Relaxed structures from a DFT study of interstitial H at the coincidence interface of Si-terminated CoSi2(111) with Ta-terminated WC-type TaN(0001)

They can include metastable forms and reference structures, such as a clean host or a free molecule. Learned potentials proposed many of the starting structures, and made any amorphous part.

A periodic cell (Co35HN36Si70Ta48), relaxed in r2SCAN with the first 45 atoms held:
190
Lattice="9.3964 3.255 0 -7.5171 6.51 0 -0.1639 0.9145 26.5371" pbc="T T T"
Si 1.687 0.742 0.128
Si -0.131 4.011 0.103
Si 3.576 4.045 0.129
Si 7.318 3.988 0.099
Si -3.946 4.058 0.101
Si -2.024 7.272 0.135
Si 1.707 7.274 0.096
N 1.868 2.199 21.622
N -0.972 2.737 21.575
N 6.531 3.838 21.599
N 3.727 4.382 21.619
N 0.939 4.903 21.608
N -1.88 5.462 21.583
N -4.708 6.033 21.604
N 5.61 6.568 21.572
N -2.832 8.194 21.626
N 2.803 7.103 21.67
N -0.011 7.632 21.677
N 1.852 9.805 21.669
Ta 0.573 3.221 23.025
Ta 5.259 4.99 23.018
Ta -3.072 6.56 23.031
Ta -2.212 3.837 23.082
Ta 8.086 4.396 23.073
Ta 2.438 5.461 23.113
Ta -0.325 5.97 23.085
Ta -5.94 7.055 23.11
Ta 4.397 7.661 23.074
Ta -1.253 8.77 23.114
Ta 3.425 2.756 23.169
Ta 1.547 8.18 23.328
Si 5.187 3.729 25.204
Si 1.699 3.808 25.207
Si 3.328 7.011 25.234
Si -0.369 7.232 25.238
Si -4.138 7.261 25.209
Si 1.672 10.322 25.232
Si -2.219 3.852 25.54
Co -0.35 2.758 25.626
Co -2.204 6.015 25.647
Co 5.301 6.028 25.629
Co -5.937 5.936 25.697
Co 1.456 6.027 25.702
Co -0.284 9.345 25.703
Co 3.421 2.764 26.134
Si -0.187 1.843 1.574
Si -5.82 5.099 1.585
Si -2.051 5.109 1.582
Si 1.69 5.11 1.588
Si 5.45 5.119 1.575
Si -0.174 8.37 1.589
Si 3.574 1.853 1.792
Co -3.935 4.025 2.346
Co -0.186 4.013 2.349
Co 7.328 4.033 2.346
Co 1.66 0.745 2.381
Co 3.574 4.062 2.382
Co -2.027 7.261 2.387
Co 1.695 7.277 2.352
Si -2.066 2.941 3.156
Si 1.685 2.938 3.159
Si 5.461 2.948 3.156
Si -3.941 6.185 3.159
Si -0.162 6.173 3.16
Si 3.577 6.221 3.154
Si 1.666 9.438 3.161
Si 1.677 0.766 4.686
Si -3.954 4.029 4.667
Si -0.198 4.024 4.672
Si 3.559 4.029 4.688
Si 7.317 4.038 4.668
Si -2.071 7.285 4.694
Si 1.677 7.28 4.673
Co 1.681 2.935 5.447
Co 5.444 2.952 5.443
Co -3.95 6.2 5.447
Co 3.558 6.197 5.441
Co 1.668 9.453 5.45
Co -2.081 2.954 5.458
Co -0.199 6.19 5.456
Si -0.206 1.861 6.212
Si 3.565 1.861 6.216
Si -2.078 5.117 6.246
Si 1.68 5.108 6.213
Si 5.438 5.121 6.229
Si -0.204 8.365 6.22
Si 3.559 8.369 6.179
Si 1.661 2.938 7.736
Si 5.437 2.971 7.728
Si -3.938 6.221 7.736
Si 3.544 6.176 7.733
Si 1.659 9.455 7.74
Si -2.118 2.971 7.754
Si -0.214 6.192 7.752
Co -0.255 1.883 8.532
Co 3.58 1.894 8.532
Co 1.664 5.091 8.523
Co 3.587 8.35 8.466
Co -0.238 8.368 8.529
Co -2.091 5.128 8.587
Co 5.414 5.122 8.558
Si -5.849 7.282 9.129
Si 1.685 7.288 9.197
Si -3.95 4.029 9.34
Si -0.218 4.047 9.347
Si 3.537 4.043 9.338
Si 7.284 4.025 9.303
Si -2.101 7.291 9.345
Si 3.587 8.363 10.712
Si -0.249 1.886 10.775
Si 3.521 1.864 10.781
Si 1.664 5.109 10.775
Si 5.398 5.127 10.818
Si -0.25 8.394 10.771
Si -2.097 5.136 10.852
Co -5.899 7.289 11.347
Co 1.707 7.326 11.456
Co 7.198 3.95 11.732
Co -3.865 3.98 11.818
Co -0.217 4.118 11.827
Co 3.487 4.115 11.8
Co -2.173 7.256 11.891
Si -0.124 6.368 12.045
Si -2.01 2.788 12.217
Si 1.676 2.822 12.232
Si 5.276 2.957 12.166
Si -4.21 6.194 12.25
Si 3.564 6.328 12.182
Si 1.683 9.528 12.189
H 3.143 8.684 13.529
Ta 5.335 4.938 14.134
Ta 3.446 2.782 14.29
Ta 8.121 4.365 14.328
Ta 2.464 5.437 14.328
Ta -5.946 7.153 14.255
Ta -1.203 8.686 14.344
Ta 0.54 3.319 14.418
Ta -2.204 3.897 14.418
Ta -0.373 5.978 14.435
Ta -3.088 6.581 14.445
Ta 4.439 7.626 14.377
Ta 1.535 8.097 14.358
N 1.872 2.22 15.783
N 6.564 3.843 15.764
N 3.749 4.381 15.752
N -4.711 6.02 15.812
N 5.622 6.547 15.808
N 2.816 7.071 15.816
N -2.811 8.199 15.839
N 1.871 9.792 15.782
N -0.976 2.743 15.851
N 0.922 4.912 15.876
N -1.901 5.476 15.914
N 0.003 7.629 15.86
Ta 3.436 2.756 17.246
Ta 5.308 4.92 17.22
Ta -5.967 7.094 17.247
Ta 0.613 3.289 17.28
Ta -2.212 3.832 17.286
Ta 8.129 4.375 17.254
Ta 2.496 5.464 17.263
Ta -0.321 6.009 17.307
Ta -3.151 6.562 17.293
Ta 4.365 7.635 17.265
Ta 1.558 8.178 17.278
Ta -1.263 8.728 17.268
N 1.871 2.205 18.714
N -0.959 2.742 18.72
N 6.558 3.84 18.703
N 3.743 4.379 18.704
N 0.933 4.923 18.728
N -1.891 5.467 18.734
N -4.722 6.012 18.717
N 5.614 6.547 18.706
N 2.801 7.095 18.732
N -0.007 7.643 18.742
N -2.833 8.191 18.724
N 1.865 9.801 18.724
Ta 5.301 4.922 20.147
Ta 3.428 2.756 20.181
Ta 0.614 3.29 20.164
Ta -2.211 3.837 20.162
Ta 8.121 4.371 20.17
Ta 2.492 5.469 20.185
Ta -0.319 6.01 20.19
Ta -3.148 6.558 20.169
Ta -5.972 7.094 20.181
Ta 4.362 7.645 20.174
Ta 1.55 8.18 20.23
Ta -1.268 8.721 20.187

A periodic cell (Co35HN36Si70Ta48), relaxed in r2SCAN with the first 45 atoms held:
190
Lattice="9.3964 3.255 0 -7.5171 6.51 0 -0.1639 0.9145 26.5371" pbc="T T T"
Si 1.687 0.742 0.128
Si -0.131 4.011 0.103
Si 3.576 4.045 0.129
Si 7.318 3.988 0.099
Si -3.946 4.058 0.101
Si -2.024 7.272 0.135
Si 1.707 7.274 0.096
N 1.868 2.199 21.622
N -0.972 2.737 21.575
N 6.531 3.838 21.599
N 3.727 4.382 21.619
N 0.939 4.903 21.608
N -1.88 5.462 21.583
N -4.708 6.033 21.604
N 5.61 6.568 21.572
N -2.832 8.194 21.626
N 2.803 7.103 21.67
N -0.011 7.632 21.677
N 1.852 9.805 21.669
Ta 0.573 3.221 23.025
Ta 5.259 4.99 23.018
Ta -3.072 6.56 23.031
Ta -2.212 3.837 23.082
Ta 8.086 4.396 23.073
Ta 2.438 5.461 23.113
Ta -0.325 5.97 23.085
Ta -5.94 7.055 23.11
Ta 4.397 7.661 23.074
Ta -1.253 8.77 23.114
Ta 3.425 2.756 23.169
Ta 1.547 8.18 23.328
Si 5.187 3.729 25.204
Si 1.699 3.808 25.207
Si 3.328 7.011 25.234
Si -0.369 7.232 25.238
Si -4.138 7.261 25.209
Si 1.672 10.322 25.232
Si -2.219 3.852 25.54
Co -0.35 2.758 25.626
Co -2.204 6.015 25.647
Co 5.301 6.028 25.629
Co -5.937 5.936 25.697
Co 1.456 6.027 25.702
Co -0.284 9.345 25.703
Co 3.421 2.764 26.134
Si -0.167 1.821 1.574
Si -5.799 5.078 1.584
Si -2.028 5.086 1.58
Si 1.711 5.086 1.588
Si 5.472 5.094 1.575
Si -0.151 8.345 1.588
Si 3.603 1.821 1.791
Co -3.91 3.998 2.344
Co -0.159 3.986 2.349
Co 7.353 4.004 2.344
Co 1.685 0.72 2.379
Co 3.601 4.031 2.382
Co -1.997 7.233 2.388
Co 1.723 7.249 2.352
Si -2.036 2.909 3.149
Si 1.716 2.906 3.161
Si 5.492 2.913 3.159
Si -0.13 6.141 3.161
Si -3.911 6.153 3.152
Si 3.609 6.187 3.151
Si 1.696 9.405 3.157
Si -3.898 3.971 4.662
Si -0.142 3.965 4.67
Si 3.619 3.963 4.691
Si 7.372 3.972 4.666
Si -5.786 7.217 4.683
Si -2.01 7.221 4.693
Si 1.738 7.219 4.673
Co -2.025 2.885 5.446
Co 5.507 2.879 5.45
Co -3.893 6.139 5.435
Co 3.626 6.13 5.44
Co 1.727 9.387 5.445
Co 1.739 2.872 5.451
Co -0.133 6.13 5.455
Si -0.147 1.792 6.201
Si 3.627 1.793 6.216
Si -2.013 5.047 6.221
Si 1.746 5.042 6.21
Si 5.506 5.043 6.23
Si -0.136 8.295 6.233
Si 3.622 8.302 6.177
Si 1.748 2.849 7.742
Si -2.029 2.867 7.742
Si 5.537 2.858 7.738
Si -3.858 6.128 7.722
Si 3.645 6.078 7.733
Si 1.752 9.342 7.736
Si -0.127 6.1 7.754
Co -0.171 1.762 8.511
Co 3.675 1.786 8.533
Co -2.013 5.027 8.542
Co 1.764 5.014 8.513
Co 3.683 8.245 8.463
Co 5.515 5.004 8.56
Co -0.128 8.262 8.555
Si -5.761 7.184 9.12
Si -3.853 3.911 9.33
Si -0.127 3.938 9.285
Si 3.627 3.935 9.325
Si 7.381 3.903 9.338
Si 1.788 7.192 9.254
Si -1.992 7.177 9.357
Si 3.705 8.249 10.708
Si -0.148 1.749 10.754
Si 3.638 1.74 10.778
Si -1.999 5.005 10.801
Si 1.775 5.01 10.761
Si 5.527 4.967 10.822
Si -0.114 8.239 10.807
Co -5.763 7.173 11.333
Co -0.13 3.956 11.629
Co 1.875 7.246 11.57
Co -3.754 3.82 11.796
Co 7.287 3.784 11.832
Co 3.573 3.986 11.768
Co -1.969 7.094 11.846
Si 0.084 6.157 12.083
Si 3.703 6.158 12.14
Si -1.872 2.675 12.233
Si 1.746 2.717 12.228
Si 5.317 2.801 12.204
Si -4.026 6.017 12.194
Si 1.871 9.463 12.228
H -4.317 7.709 13.563
Ta 5.309 4.947 14.137
Ta 8.124 4.362 14.343
Ta 2.429 5.486 14.297
Ta -5.979 7.119 14.259
Ta 4.38 7.669 14.299
Ta 3.438 2.873 14.355
Ta 0.53 3.331 14.381
Ta -2.24 3.897 14.389
Ta 1.525 8.127 14.368
Ta -1.221 8.691 14.397
Ta -0.403 6.009 14.46
Ta -3.088 6.591 14.457
N 1.856 2.24 15.788
N -0.991 2.762 15.833
N 6.556 3.861 15.783
N 3.738 4.426 15.769
N -4.724 6.029 15.807
N 5.594 6.574 15.775
N 2.79 7.095 15.812
N 1.87 9.804 15.786
N 0.908 4.93 15.859
N -1.927 5.484 15.914
N -0.016 7.636 15.891
N -2.836 8.222 15.856
Ta 5.299 4.941 17.22
Ta -5.977 7.106 17.248
Ta 4.352 7.647 17.247
Ta 3.421 2.774 17.262
Ta 0.601 3.303 17.269
Ta -2.226 3.844 17.276
Ta 8.119 4.39 17.256
Ta 2.483 5.479 17.257
Ta -0.336 6.018 17.313
Ta -3.167 6.572 17.297
Ta 1.548 8.189 17.285
Ta -1.275 8.741 17.285
N 1.86 2.215 18.715
N -0.967 2.753 18.715
N 6.551 3.852 18.706
N 3.735 4.394 18.706
N 0.925 4.93 18.726
N -1.902 5.472 18.734
N -4.731 6.019 18.715
N 5.605 6.559 18.702
N 2.794 7.104 18.73
N -0.015 7.65 18.749
N -2.843 8.199 18.731
N 1.858 9.811 18.727
Ta 5.297 4.929 20.148
Ta 3.423 2.761 20.184
Ta 0.609 3.295 20.162
Ta -2.216 3.841 20.159
Ta 8.117 4.377 20.171
Ta 2.488 5.474 20.184
Ta -0.324 6.014 20.191
Ta -3.153 6.562 20.17
Ta -5.976 7.098 20.181
Ta 4.358 7.649 20.17
Ta 1.547 8.184 20.232
Ta -1.273 8.726 20.191

A slab (Co35HN36Si70Ta48), relaxed in r2SCAN with the first 45 atoms held:
190
Lattice="9.3964 3.255 0 -7.5171 6.51 0 0 0 37.41" pbc="T T F"
N -0.974 2.744 13.722
N -3.788 3.32 13.722
N 6.529 3.841 13.749
N 0.934 4.908 13.749
N -1.882 5.469 13.722
N -4.71 6.039 13.749
N -0.03 0.044 13.817
N 4.682 1.687 13.768
N 1.865 2.205 13.768
N 3.722 4.386 13.768
N 2.799 7.108 13.817
N -0.016 7.635 13.817
Ta -1.312 1.146 15.223
Ta 0.571 3.227 15.17
Ta -2.215 3.844 15.227
Ta -5.002 4.412 15.223
Ta 5.255 4.995 15.17
Ta -0.329 5.974 15.223
Ta -3.073 6.565 15.17
Ta 1.574 0.55 15.258
Ta 6.261 2.263 15.258
Ta 3.423 2.759 15.314
Ta 2.434 5.465 15.258
Ta 1.544 8.184 15.473
Si -0.207 0.553 17.38
Si 5.188 3.728 17.352
Si 1.702 3.803 17.352
Si 3.328 7.006 17.38
Si -0.368 7.228 17.38
Si -4.138 7.257 17.352
Si -2.215 3.844 17.686
Co -0.345 2.753 17.779
Co 7.234 2.831 17.846
Co -5.937 5.933 17.846
Co -2.204 6.009 17.779
Co 1.456 6.023 17.846
Co 5.302 6.026 17.779
Co 3.423 2.759 18.279
Si 1.526 1.652 18.813
Si -0.294 4.922 18.784
Si 7.155 4.897 18.784
Si -4.108 4.968 18.784
Si 3.413 4.956 18.813
Si -2.187 8.18 18.813
Si 1.544 8.184 18.778
H -2.528 2.216 5.381
Ta 1.535 0.595 6.506
Ta -1.281 1.136 6.498
Ta 6.24 2.201 6.511
Ta 3.432 2.763 6.505
Ta 0.619 3.308 6.506
Ta -2.216 3.837 6.494
Ta -5.046 4.397 6.508
Ta 5.31 4.931 6.496
Ta 2.493 5.475 6.506
Ta -0.337 6.007 6.505
Ta -3.156 6.547 6.503
Ta 1.537 8.191 6.511
N -0.02 0.043 7.98
N 4.676 1.674 7.981
N 1.859 2.217 7.98
N -0.96 2.759 7.975
N -3.784 3.304 7.975
N 6.555 3.842 7.978
N 3.733 4.386 7.975
N 0.92 4.931 7.981
N -1.9 5.476 7.972
N -4.723 6.016 7.98
N 2.793 7.102 7.985
N -0.021 7.641 7.985
Ta 1.543 0.589 9.412
Ta -1.275 1.129 9.406
Ta 6.243 2.217 9.414
Ta 3.423 2.759 9.41
Ta 0.604 3.301 9.406
Ta -2.215 3.845 9.398
Ta -5.035 4.387 9.41
Ta 5.301 4.929 9.402
Ta 2.483 5.473 9.412
Ta -0.333 6.016 9.409
Ta -3.154 6.558 9.405
Ta 1.544 8.184 9.424
N -0.024 0.042 10.88
N 4.677 1.678 10.867
N 1.86 2.213 10.867
N -0.964 2.755 10.857
N -3.784 3.306 10.857
N 6.554 3.842 10.862
N 3.733 4.386 10.867
N 0.92 4.93 10.863
N -1.897 5.472 10.858
N -4.722 6.017 10.863
N 2.792 7.104 10.881
N -0.017 7.643 10.881
Ta 1.541 0.589 12.331
Ta -1.28 1.123 12.32
Ta 6.244 2.214 12.331
Ta 3.423 2.759 12.331
Ta 0.607 3.297 12.304
Ta -2.215 3.844 12.298
Ta -5.039 4.396 12.32
Ta 5.297 4.929 12.304
Ta 2.485 5.475 12.331
Ta -0.325 6.014 12.321
Ta -3.152 6.561 12.304
Ta 1.544 8.184 12.376
Si -0.34 2.747 20.26
Si 7.19 2.761 20.269
Si -5.972 6.004 20.269
Si -2.203 6.013 20.259
Si 1.538 6.015 20.269
Si 5.297 6.021 20.26
Si 3.424 2.757 20.471
Co -4.085 4.93 21.032
Co -0.336 4.918 21.032
Co 7.175 4.931 21.032
Co 1.545 8.181 21.038
Co 1.509 1.651 21.071
Co 3.423 4.967 21.072
Co -2.179 8.161 21.071
Si -0.363 0.574 21.845
Si -2.214 3.84 21.834
Si 1.537 3.843 21.845
Si 5.309 3.845 21.845
Si -4.092 7.088 21.845
Si -0.311 7.077 21.846
Si 3.428 7.125 21.845
Si 1.541 1.666 23.38
Si -4.09 4.926 23.355
Si -0.333 4.921 23.356
Si 3.425 4.93 23.38
Si 7.181 4.925 23.356
Si -2.208 8.176 23.38
Si 1.546 8.179 23.361
Co -0.343 0.581 24.136
Co -2.213 3.838 24.128
Co 1.545 3.837 24.135
Co 5.305 3.837 24.135
Co -4.092 7.092 24.135
Co -0.328 7.086 24.136
Co 3.428 7.101 24.136
Si 7.18 2.747 24.891
Si -0.337 2.752 24.885
Si 3.424 2.751 24.894
Si -5.975 6.011 24.891
Si -2.213 6.004 24.885
Si 1.55 6.006 24.891
Si 5.304 6.008 24.886
Si -0.335 0.577 26.442
Si -2.212 3.833 26.438
Si 1.548 3.833 26.44
Si 5.304 3.832 26.44
Si -4.092 7.089 26.439
Si -0.331 7.085 26.441
Si 3.427 7.091 26.441
Co -0.333 2.747 27.189
Co 3.426 2.747 27.195
Co 7.183 2.743 27.193
Co -5.972 6.005 27.193
Co -2.212 6.002 27.189
Co 1.55 6.002 27.192
Co 5.305 6.002 27.19
Si 1.548 1.662 27.979
Si -4.091 4.917 27.973
Si -0.33 4.916 27.973
Si 3.428 4.914 27.98
Si 7.185 4.914 27.973
Si -2.212 8.17 27.979
Si 1.548 8.17 27.978
Si -0.332 2.746 29.494
Si 3.426 2.746 29.496
Si 7.183 2.745 29.495
Si -5.971 6.002 29.495
Si -2.212 6.002 29.494
Si 1.547 6.001 29.495
Si 5.304 6 29.494
Co 1.546 1.66 30.267
Co -4.09 4.914 30.26
Co -0.333 4.914 30.259
Co 3.427 4.915 30.267
Co 7.185 4.914 30.259
Co -2.212 8.168 30.267
Co 1.547 8.169 30.265
Si -0.334 0.574 30.918
Si -2.212 3.829 30.913
Si 1.546 3.83 30.918
Si 5.306 3.829 30.918
Si -4.092 7.084 30.918
Si -0.332 7.083 30.917
Si 3.427 7.086 30.918

A slab (Co35HN36Si70Ta48), relaxed in r2SCAN with the first 45 atoms held:
190
Lattice="9.3964 3.255 0 -7.5171 6.51 0 0 0 37.41" pbc="T T F"
N -0.974 2.744 13.722
N -3.788 3.32 13.722
N 6.529 3.841 13.749
N 0.934 4.908 13.749
N -1.882 5.469 13.722
N -4.71 6.039 13.749
N -0.03 0.044 13.817
N 4.682 1.687 13.768
N 1.865 2.205 13.768
N 3.722 4.386 13.768
N 2.799 7.108 13.817
N -0.016 7.635 13.817
Ta -1.312 1.146 15.223
Ta 0.571 3.227 15.17
Ta -2.215 3.844 15.227
Ta -5.002 4.412 15.223
Ta 5.255 4.995 15.17
Ta -0.329 5.974 15.223
Ta -3.073 6.565 15.17
Ta 1.574 0.55 15.258
Ta 6.261 2.263 15.258
Ta 3.423 2.759 15.314
Ta 2.434 5.465 15.258
Ta 1.544 8.184 15.473
Si -0.207 0.553 17.38
Si 5.188 3.728 17.352
Si 1.702 3.803 17.352
Si 3.328 7.006 17.38
Si -0.368 7.228 17.38
Si -4.138 7.257 17.352
Si -2.215 3.844 17.686
Co -0.345 2.753 17.779
Co 7.234 2.831 17.846
Co -5.937 5.933 17.846
Co -2.204 6.009 17.779
Co 1.456 6.023 17.846
Co 5.302 6.026 17.779
Co 3.423 2.759 18.279
Si 1.526 1.652 18.813
Si -0.294 4.922 18.784
Si 7.155 4.897 18.784
Si -4.108 4.968 18.784
Si 3.413 4.956 18.813
Si -2.187 8.18 18.813
Si 1.544 8.184 18.778
H -1.899 5.473 5.38
Ta 1.546 0.589 6.505
Ta -1.276 1.133 6.503
Ta 6.244 2.223 6.506
Ta 3.424 2.757 6.503
Ta 0.61 3.298 6.502
Ta -2.22 3.821 6.504
Ta -5.041 4.385 6.504
Ta 5.304 4.931 6.501
Ta 2.481 5.474 6.505
Ta -0.313 6.024 6.509
Ta -3.172 6.573 6.506
Ta 1.542 8.183 6.51
N -0.022 0.045 7.984
N 4.674 1.68 7.978
N 1.856 2.217 7.979
N -0.961 2.754 7.975
N -3.784 3.299 7.975
N 6.555 3.842 7.979
N 3.735 4.387 7.979
N 0.923 4.93 7.979
N -1.9 5.473 7.965
N -4.725 6.017 7.978
N 2.796 7.101 7.984
N -0.017 7.646 7.983
Ta 1.542 0.59 9.413
Ta -1.275 1.129 9.41
Ta 6.243 2.215 9.413
Ta 3.422 2.76 9.411
Ta 0.604 3.302 9.406
Ta -2.215 3.845 9.4
Ta -5.035 4.388 9.41
Ta 5.301 4.928 9.406
Ta 2.484 5.474 9.413
Ta -0.334 6.016 9.408
Ta -3.154 6.558 9.404
Ta 1.545 8.185 9.425
N -0.024 0.041 10.88
N 4.677 1.678 10.866
N 1.859 2.214 10.866
N -0.964 2.755 10.857
N -3.783 3.306 10.857
N 6.554 3.841 10.862
N 3.732 4.386 10.866
N 0.92 4.93 10.862
N -1.897 5.473 10.856
N -4.722 6.017 10.862
N 2.793 7.104 10.88
N -0.017 7.643 10.88
Ta 1.541 0.589 12.332
Ta -1.28 1.123 12.321
Ta 6.244 2.214 12.332
Ta 3.423 2.759 12.331
Ta 0.607 3.298 12.304
Ta -2.215 3.844 12.299
Ta -5.038 4.396 12.321
Ta 5.297 4.929 12.305
Ta 2.485 5.475 12.332
Ta -0.325 6.014 12.32
Ta -3.152 6.562 12.304
Ta 1.544 8.184 12.376
Si -0.34 2.75 20.259
Si 7.19 2.764 20.268
Si -5.972 6.007 20.269
Si -2.203 6.016 20.259
Si 1.538 6.019 20.269
Si 5.297 6.024 20.26
Si 3.424 2.76 20.471
Co -4.085 4.934 21.032
Co -0.336 4.921 21.032
Co 7.175 4.935 21.032
Co 1.544 8.185 21.038
Co 1.509 1.655 21.071
Co 3.423 4.971 21.071
Co -2.178 8.165 21.07
Si -0.363 0.579 21.845
Si -2.214 3.844 21.834
Si 1.537 3.847 21.845
Si 5.309 3.85 21.845
Si -4.092 7.092 21.844
Si -0.311 7.081 21.845
Si 3.428 7.129 21.845
Si 1.541 1.673 23.379
Si -4.089 4.933 23.355
Si -0.333 4.928 23.355
Si 3.426 4.937 23.38
Si 7.181 4.932 23.355
Si -2.207 8.183 23.379
Si 1.546 8.186 23.36
Co -0.342 0.589 24.135
Co -2.213 3.845 24.127
Co 1.546 3.845 24.134
Co 5.305 3.845 24.134
Co -4.092 7.099 24.134
Co -0.327 7.093 24.135
Co 3.428 7.109 24.135
Si -0.337 2.76 24.884
Si 3.425 2.759 24.893
Si 7.181 2.755 24.889
Si -5.974 6.019 24.89
Si -2.212 6.012 24.884
Si 1.55 6.014 24.889
Si 5.305 6.016 24.884
Si -0.334 0.586 26.44
Si -2.211 3.842 26.436
Si 1.549 3.842 26.438
Si 5.305 3.841 26.438
Si -4.091 7.099 26.438
Si -0.33 7.095 26.44
Si 3.428 7.101 26.44
Co -0.332 2.757 27.188
Co 3.427 2.757 27.194
Co 7.184 2.753 27.191
Co -5.971 6.014 27.191
Co -2.211 6.012 27.188
Co 1.551 6.012 27.191
Co 5.306 6.011 27.188
Si 1.549 1.672 27.977
Si -4.09 4.927 27.971
Si -0.329 4.926 27.971
Si 3.429 4.924 27.978
Si 7.186 4.924 27.971
Si -2.211 8.18 27.978
Si 1.549 8.18 27.977
Si -0.331 2.756 29.492
Si 3.427 2.757 29.495
Si 7.185 2.756 29.494
Si -5.97 6.013 29.494
Si -2.211 6.013 29.492
Si 1.549 6.012 29.494
Si 5.306 6.011 29.492
Co 1.547 1.671 30.265
Co -4.089 4.925 30.257
Co -0.331 4.925 30.257
Co 3.428 4.926 30.265
Co 7.186 4.925 30.257
Co -2.21 8.179 30.265
Co 1.548 8.18 30.263
Si -0.332 0.585 30.916
Si -2.211 3.84 30.911
Si 1.548 3.841 30.916
Si 5.307 3.84 30.917
Si -4.091 7.095 30.916
Si -0.331 7.094 30.916
Si 3.428 7.097 30.916

A slab (Co35HN36Si70Ta48), relaxed in r2SCAN with the first 45 atoms held:
190
Lattice="9.3964 3.255 0 -7.5171 6.51 0 0 0 37.41" pbc="T T F"
N -0.974 2.744 13.722
N -3.788 3.32 13.722
N 6.529 3.841 13.749
N 0.934 4.908 13.749
N -1.882 5.469 13.722
N -4.71 6.039 13.749
N -0.03 0.044 13.817
N 4.682 1.687 13.768
N 1.865 2.205 13.768
N 3.722 4.386 13.768
N 2.799 7.108 13.817
N -0.016 7.635 13.817
Ta -1.312 1.146 15.223
Ta 0.571 3.227 15.17
Ta -2.215 3.844 15.227
Ta -5.002 4.412 15.223
Ta 5.255 4.995 15.17
Ta -0.329 5.974 15.223
Ta -3.073 6.565 15.17
Ta 1.574 0.55 15.258
Ta 6.261 2.263 15.258
Ta 3.423 2.759 15.314
Ta 2.434 5.465 15.258
Ta 1.544 8.184 15.473
Si -0.207 0.553 17.38
Si 5.188 3.728 17.352
Si 1.702 3.803 17.352
Si 3.328 7.006 17.38
Si -0.368 7.228 17.38
Si -4.138 7.257 17.352
Si -2.215 3.844 17.686
Co -0.345 2.753 17.779
Co 7.234 2.831 17.846
Co -5.937 5.933 17.846
Co -2.204 6.009 17.779
Co 1.456 6.023 17.846
Co 5.302 6.026 17.779
Co 3.423 2.759 18.279
Si 1.526 1.652 18.813
Si -0.294 4.922 18.784
Si 7.155 4.897 18.784
Si -4.108 4.968 18.784
Si 3.413 4.956 18.813
Si -2.187 8.18 18.813
Si 1.544 8.184 18.778
H -3.47 4.931 5.38
Ta 1.531 0.599 6.51
Ta -1.282 1.138 6.505
Ta 6.24 2.208 6.507
Ta 3.422 2.75 6.504
Ta 0.597 3.308 6.503
Ta -2.221 3.85 6.494
Ta -5.028 4.39 6.498
Ta 5.3 4.914 6.507
Ta 2.493 5.476 6.507
Ta -0.321 6.021 6.509
Ta -3.156 6.551 6.497
Ta 1.553 8.187 6.511
N -0.024 0.046 7.985
N 4.677 1.678 7.976
N 1.856 2.217 7.98
N -0.96 2.757 7.972
N -3.782 3.301 7.975
N 6.555 3.842 7.981
N 3.735 4.385 7.981
N 0.92 4.931 7.98
N -1.899 5.474 7.975
N -4.723 6.016 7.978
N 2.793 7.1 7.98
N -0.019 7.644 7.985
Ta 1.543 0.588 9.414
Ta -1.275 1.13 9.409
Ta 6.243 2.216 9.413
Ta 3.423 2.759 9.41
Ta 0.605 3.301 9.405
Ta -2.214 3.844 9.398
Ta -5.036 4.388 9.407
Ta 5.301 4.93 9.406
Ta 2.484 5.473 9.413
Ta -0.334 6.015 9.41
Ta -3.154 6.559 9.402
Ta 1.544 8.185 9.424
N -0.024 0.042 10.881
N 4.677 1.678 10.867
N 1.86 2.214 10.867
N -0.964 2.755 10.858
N -3.784 3.307 10.857
N 6.554 3.841 10.863
N 3.732 4.386 10.867
N 0.92 4.93 10.863
N -1.897 5.473 10.857
N -4.722 6.016 10.862
N 2.793 7.104 10.88
N -0.016 7.644 10.881
Ta 1.541 0.589 12.331
Ta -1.28 1.123 12.32
Ta 6.244 2.214 12.331
Ta 3.423 2.759 12.331
Ta 0.607 3.297 12.304
Ta -2.215 3.844 12.299
Ta -5.038 4.396 12.32
Ta 5.297 4.929 12.304
Ta 2.485 5.475 12.331
Ta -0.325 6.014 12.321
Ta -3.152 6.562 12.304
Ta 1.544 8.184 12.376
Si -0.34 2.747 20.259
Si 7.19 2.761 20.268
Si -5.972 6.004 20.268
Si -2.202 6.012 20.259
Si 1.538 6.015 20.269
Si 5.297 6.021 20.26
Si 3.425 2.756 20.471
Co -4.085 4.929 21.032
Co -0.336 4.917 21.032
Co 7.175 4.931 21.032
Co 1.545 8.181 21.038
Co 1.509 1.65 21.071
Co 3.423 4.966 21.071
Co -2.178 8.161 21.071
Si -0.362 0.574 21.845
Si -2.214 3.84 21.834
Si 1.537 3.842 21.845
Si 5.309 3.845 21.845
Si -4.092 7.088 21.845
Si -0.311 7.077 21.845
Si 3.429 7.125 21.845
Si 1.542 1.665 23.379
Si -4.089 4.925 23.355
Si -0.332 4.92 23.355
Si 3.426 4.928 23.38
Si 7.182 4.924 23.355
Si -2.207 8.175 23.379
Si 1.547 8.178 23.361
Co -0.342 0.58 24.136
Co -2.212 3.836 24.128
Co 1.546 3.836 24.135
Co 5.306 3.836 24.135
Co -4.091 7.091 24.134
Co -0.327 7.085 24.135
Co 3.429 7.1 24.136
Si 7.181 2.746 24.89
Si -0.336 2.751 24.885
Si 3.425 2.75 24.893
Si -5.974 6.01 24.89
Si -2.212 6.003 24.885
Si 1.551 6.005 24.89
Si 5.305 6.007 24.885
Si -0.334 0.575 26.441
Si -2.21 3.831 26.437
Si 1.549 3.831 26.439
Si 5.306 3.83 26.439
Si -4.09 7.087 26.438
Si -0.329 7.083 26.44
Si 3.429 7.089 26.441
Co -0.331 2.745 27.189
Co 3.427 2.745 27.195
Co 7.185 2.741 27.192
Co -5.971 6.002 27.192
Co -2.21 6 27.188
Co 1.552 6 27.191
Co 5.307 6 27.189
Si 1.55 1.66 27.978
Si -4.089 4.915 27.972
Si -0.328 4.913 27.971
Si 3.43 4.912 27.979
Si 7.186 4.912 27.972
Si -2.211 8.168 27.978
Si 1.549 8.168 27.977
Si -0.33 2.743 29.493
Si 3.427 2.744 29.495
Si 7.185 2.743 29.495
Si -5.969 6 29.495
Si -2.211 6 29.493
Si 1.549 5.999 29.495
Si 5.306 5.998 29.493
Co 1.548 1.657 30.265
Co -4.089 4.912 30.258
Co -0.331 4.912 30.258
Co 3.429 4.913 30.266
Co 7.187 4.912 30.258
Co -2.21 8.166 30.265
Co 1.549 8.167 30.263
Si -0.332 0.572 30.917
Si -2.21 3.827 30.912
Si 1.548 3.828 30.917
Si 5.308 3.827 30.917
Si -4.09 7.082 30.917
Si -0.33 7.081 30.916
Si 3.429 7.083 30.917
